Relaxed structures from a DFT study of the ligand transfer O* + Hhfac → O-H* + hfac*, which hands hfac to a top Ni atom (originally bonded to 5 O) on bare NiO(100)

They can include metastable forms and reference structures, such as a clean host or a free molecule. Learned potentials proposed many of the starting structures, and made any amorphous part.

A slab (C5F6H2Ni80O82), relaxed in r2SCAN+rVV10 with the first 64 atoms held:
175
Lattice="11.7531 0 0 2.9383 11.7208 0 0 0 27.5" pbc="T T F"
O 0 0.001 6
O 2.938 0.001 6
O 5.876 0.001 6
O 8.815 0.001 6
Ni 1.469 1.471 6.013
Ni 4.407 1.471 6.012
Ni 7.346 1.471 6.012
Ni 10.284 1.471 6.012
O 2.938 2.932 6
O 5.876 2.932 6
O 8.815 2.932 6
O 11.753 2.932 6
Ni 1.469 4.401 6.013
Ni 4.407 4.401 6.013
Ni 7.346 4.401 6.013
Ni 10.284 4.401 6.013
O 2.938 5.862 6
O 5.876 5.862 6
O 8.815 5.862 6
O 11.753 5.862 6
Ni 4.407 7.331 6.013
Ni 7.346 7.331 6.013
Ni 10.284 7.331 6.013
Ni 13.222 7.331 6.013
O 2.938 8.792 6
O 5.877 8.792 6
O 8.815 8.792 6
O 11.753 8.792 6
Ni 4.407 10.261 6.013
Ni 7.346 10.261 6.013
Ni 10.284 10.261 6.013
Ni 13.222 10.261 6.013
Ni 2.938 2.915 8.049
Ni 5.877 2.915 8.049
Ni 8.815 2.915 8.049
Ni 11.753 2.915 8.049
Ni 2.938 5.845 8.049
Ni 5.877 5.845 8.049
Ni 8.815 5.845 8.049
Ni 11.753 5.845 8.049
Ni 2.938 8.775 8.049
Ni 5.877 8.775 8.049
Ni 8.815 8.775 8.049
Ni 11.753 8.775 8.049
Ni 2.938 11.705 8.049
Ni 5.876 11.705 8.049
Ni 8.815 11.705 8.049
Ni 11.753 11.705 8.049
O 1.469 1.448 8.062
O 4.407 1.448 8.061
O 7.346 1.448 8.061
O 10.284 1.448 8.062
O 1.469 4.378 8.062
O 4.407 4.378 8.062
O 7.346 4.378 8.062
O 10.284 4.378 8.062
O 4.407 7.308 8.062
O 7.346 7.308 8.062
O 10.284 7.308 8.062
O 13.222 7.308 8.062
O 4.407 10.238 8.062
O 7.346 10.238 8.062
O 10.284 10.238 8.062
O 13.222 10.238 8.062
Ni 1.468 1.441 10.132
Ni 4.407 1.442 10.129
Ni 7.346 1.442 10.128
Ni 10.285 1.44 10.13
O 2.94 2.907 10.128
O 5.879 2.907 10.126
O 8.818 2.905 10.127
O 11.754 2.904 10.128
Ni 1.469 4.37 10.128
Ni 4.407 4.371 10.13
Ni 7.346 4.372 10.128
Ni 10.284 4.371 10.129
O 2.937 5.843 10.128
O 5.872 5.838 10.13
O 8.816 5.839 10.128
O 11.755 5.839 10.132
Ni 4.411 7.3 10.138
Ni 7.346 7.304 10.131
Ni 10.283 7.303 10.131
Ni 13.221 7.301 10.133
O 2.94 8.77 10.139
O 5.872 8.766 10.136
O 8.817 8.768 10.128
O 11.76 8.766 10.134
Ni 4.409 10.235 10.141
Ni 7.345 10.231 10.133
Ni 10.283 10.231 10.13
Ni 13.222 10.233 10.135
O 2.935 11.691 10.136
O 5.87 11.695 10.131
O 8.813 11.698 10.125
O 11.755 11.692 10.131
O 1.469 1.434 12.199
O 4.411 1.441 12.191
O 7.352 1.436 12.191
O 10.281 1.431 12.197
Ni 2.938 2.898 12.211
Ni 5.877 2.902 12.208
Ni 8.814 2.899 12.208
Ni 11.75 2.895 12.21
O 1.456 4.361 12.188
O 4.405 4.362 12.198
O 7.347 4.361 12.191
O 10.281 4.366 12.195
Ni 2.936 5.822 12.205
Ni 5.877 5.828 12.206
Ni 8.814 5.828 12.211
Ni 11.749 5.826 12.206
O 4.389 7.307 12.241
O 7.353 7.292 12.192
O 10.291 7.295 12.198
O 13.241 7.322 12.221
Ni 2.954 8.753 12.184
Ni 5.875 8.758 12.224
Ni 8.813 8.761 12.21
Ni 11.751 8.759 12.222
O 4.384 10.209 12.248
O 7.347 10.226 12.2
O 10.288 10.227 12.196
O 13.242 10.2 12.229
Ni 2.94 11.687 12.227
Ni 5.879 11.689 12.209
Ni 8.815 11.692 12.204
Ni 11.751 11.69 12.206
Ni 4.415 1.428 14.245
Ni 7.338 1.427 14.244
Ni 10.282 1.428 14.25
Ni 1.465 4.327 14.242
Ni 7.345 4.343 14.249
Ni 10.273 4.34 14.247
O 2.9 5.786 14.214
O 5.904 5.792 14.223
Ni 7.347 7.28 14.243
Ni 10.263 7.276 14.249
O 5.891 8.738 14.234
Ni 10.266 10.209 14.247
O 5.901 11.709 14.227
O 8.829 11.69 14.238
Ni 1.47 1.421 14.254
O 2.938 2.884 14.256
O 5.877 2.889 14.254
O 8.813 2.884 14.258
O 11.749 2.883 14.258
Ni 4.405 4.348 14.259
O 8.813 5.812 14.259
O 11.729 5.8 14.251
Ni 4.439 7.204 14.335
Ni 13.158 7.209 14.262
O 8.818 8.745 14.254
O 11.74 8.747 14.273
Ni 7.359 10.222 14.265
Ni 4.467 10.277 14.343
Ni 13.159 10.264 14.272
O 11.739 11.687 14.253
O 14.673 11.686 14.262
O 2.818 8.734 14.522
H 3.077 8.743 15.466
O 4.194 7.061 16.351
O 4.418 9.931 16.361
F 7.485 10.666 16.617
F 5.571 4.87 17.073
C 5.399 9.628 17.078
F 2.914 0.253 17.217
C 5.095 7.2 17.21
C 6.375 10.771 17.422
C 5.749 8.374 17.587
C 5.473 5.895 17.939
H 6.56 8.314 18.297
F 6.638 5.974 18.6
F 6.823 10.713 18.68
F 4.518 5.578 18.828

A slab (C5F6H2Ni80O82), relaxed in r2SCAN+rVV10 with the first 64 atoms held:
175
Lattice="11.7531 0 0 2.9383 11.7208 0 0 0 27.5" pbc="T T F"
O 0 0.001 6
O 2.938 0.001 6
O 5.876 0.001 6
O 8.815 0.001 6
Ni 1.469 1.471 6.013
Ni 4.407 1.471 6.012
Ni 7.346 1.471 6.012
Ni 10.284 1.471 6.012
O 2.938 2.932 6
O 5.876 2.932 6
O 8.815 2.932 6
O 11.753 2.932 6
Ni 1.469 4.401 6.013
Ni 4.407 4.401 6.013
Ni 7.346 4.401 6.013
Ni 10.284 4.401 6.013
O 2.938 5.862 6
O 5.876 5.862 6
O 8.815 5.862 6
O 11.753 5.862 6
Ni 4.407 7.331 6.013
Ni 7.346 7.331 6.013
Ni 10.284 7.331 6.013
Ni 13.222 7.331 6.013
O 2.938 8.792 6
O 5.877 8.792 6
O 8.815 8.792 6
O 11.753 8.792 6
Ni 4.407 10.261 6.013
Ni 7.346 10.261 6.013
Ni 10.284 10.261 6.013
Ni 13.222 10.261 6.013
Ni 2.938 2.915 8.049
Ni 5.877 2.915 8.049
Ni 8.815 2.915 8.049
Ni 11.753 2.915 8.049
Ni 2.938 5.845 8.049
Ni 5.877 5.845 8.049
Ni 8.815 5.845 8.049
Ni 11.753 5.845 8.049
Ni 2.938 8.775 8.049
Ni 5.877 8.775 8.049
Ni 8.815 8.775 8.049
Ni 11.753 8.775 8.049
Ni 2.938 11.705 8.049
Ni 5.876 11.705 8.049
Ni 8.815 11.705 8.049
Ni 11.753 11.705 8.049
O 1.469 1.448 8.062
O 4.407 1.448 8.061
O 7.346 1.448 8.061
O 10.284 1.448 8.062
O 1.469 4.378 8.062
O 4.407 4.378 8.062
O 7.346 4.378 8.062
O 10.284 4.378 8.062
O 4.407 7.308 8.062
O 7.346 7.308 8.062
O 10.284 7.308 8.062
O 13.222 7.308 8.062
O 4.407 10.238 8.062
O 7.346 10.238 8.062
O 10.284 10.238 8.062
O 13.222 10.238 8.062
Ni 1.468 1.441 10.132
Ni 4.407 1.442 10.129
Ni 7.345 1.442 10.128
Ni 10.284 1.441 10.129
O 2.937 2.906 10.128
O 5.876 2.907 10.125
O 8.816 2.906 10.125
O 11.753 2.906 10.127
Ni 1.47 4.37 10.13
Ni 4.406 4.371 10.131
Ni 7.346 4.372 10.128
Ni 10.284 4.371 10.128
O 2.938 5.842 10.131
O 5.873 5.839 10.129
O 8.816 5.837 10.125
O 11.757 5.841 10.132
Ni 4.41 7.299 10.139
Ni 7.345 7.304 10.132
Ni 10.284 7.304 10.131
Ni 13.221 7.301 10.134
O 2.939 8.768 10.138
O 5.871 8.766 10.134
O 8.816 8.767 10.128
O 11.759 8.767 10.134
Ni 4.41 10.234 10.139
Ni 7.345 10.23 10.132
Ni 10.284 10.231 10.13
Ni 13.222 10.233 10.135
O 2.938 11.692 10.132
O 5.874 11.695 10.129
O 8.816 11.696 10.126
O 11.756 11.693 10.13
O 1.467 1.437 12.2
O 4.409 1.439 12.192
O 7.348 1.435 12.192
O 10.277 1.435 12.193
Ni 2.938 2.897 12.212
Ni 5.876 2.9 12.209
Ni 8.813 2.899 12.207
Ni 11.751 2.896 12.209
O 1.461 4.365 12.193
O 4.406 4.362 12.197
O 7.349 4.361 12.19
O 10.287 4.364 12.192
Ni 2.938 5.823 12.214
Ni 5.878 5.827 12.204
Ni 8.814 5.828 12.206
Ni 11.751 5.826 12.207
O 4.387 7.306 12.242
O 7.349 7.294 12.197
O 10.289 7.296 12.197
O 13.242 7.321 12.225
Ni 2.954 8.754 12.183
Ni 5.875 8.758 12.226
Ni 8.812 8.758 12.212
Ni 11.752 8.759 12.223
O 4.387 10.208 12.242
O 7.349 10.226 12.196
O 10.288 10.226 12.197
O 13.242 10.2 12.227
Ni 2.937 11.69 12.217
Ni 5.878 11.69 12.206
Ni 8.814 11.691 12.207
Ni 11.75 11.69 12.205
Ni 4.414 1.422 14.248
Ni 7.336 1.423 14.245
Ni 10.279 1.431 14.245
Ni 1.468 4.329 14.245
Ni 7.35 4.342 14.246
Ni 10.276 4.34 14.245
O 2.912 5.793 14.24
O 5.902 5.783 14.222
O 8.823 5.807 14.243
Ni 10.265 7.274 14.249
O 5.893 8.745 14.239
Ni 10.264 10.207 14.248
O 5.902 11.705 14.223
O 8.82 11.679 14.245
O 14.663 11.698 14.241
Ni 1.468 1.421 14.257
O 2.939 2.883 14.258
O 5.877 2.884 14.256
O 8.812 2.883 14.257
O 11.75 2.886 14.258
Ni 4.407 4.341 14.254
O 11.735 5.802 14.252
Ni 4.454 7.204 14.329
Ni 13.162 7.214 14.264
Ni 7.353 7.269 14.257
O 8.814 8.744 14.259
O 11.739 8.745 14.273
Ni 7.352 10.213 14.253
Ni 4.45 10.29 14.331
Ni 13.158 10.269 14.271
O 11.733 11.687 14.252
O 2.822 8.745 14.522
H 3.086 8.745 15.465
O 4.33 7.345 16.362
O 4.302 10.188 16.36
F 7.344 6.36 16.803
F 7.292 11.251 16.855
C 5.312 7.557 17.108
C 5.284 10 17.113
F 2.532 0.662 17.201
F 5.564 5.18 17.202
C 6.167 6.33 17.492
C 6.099 11.249 17.511
C 5.782 8.783 17.584
H 6.629 8.792 18.256
F 6.486 6.32 18.794
F 6.38 11.272 18.822
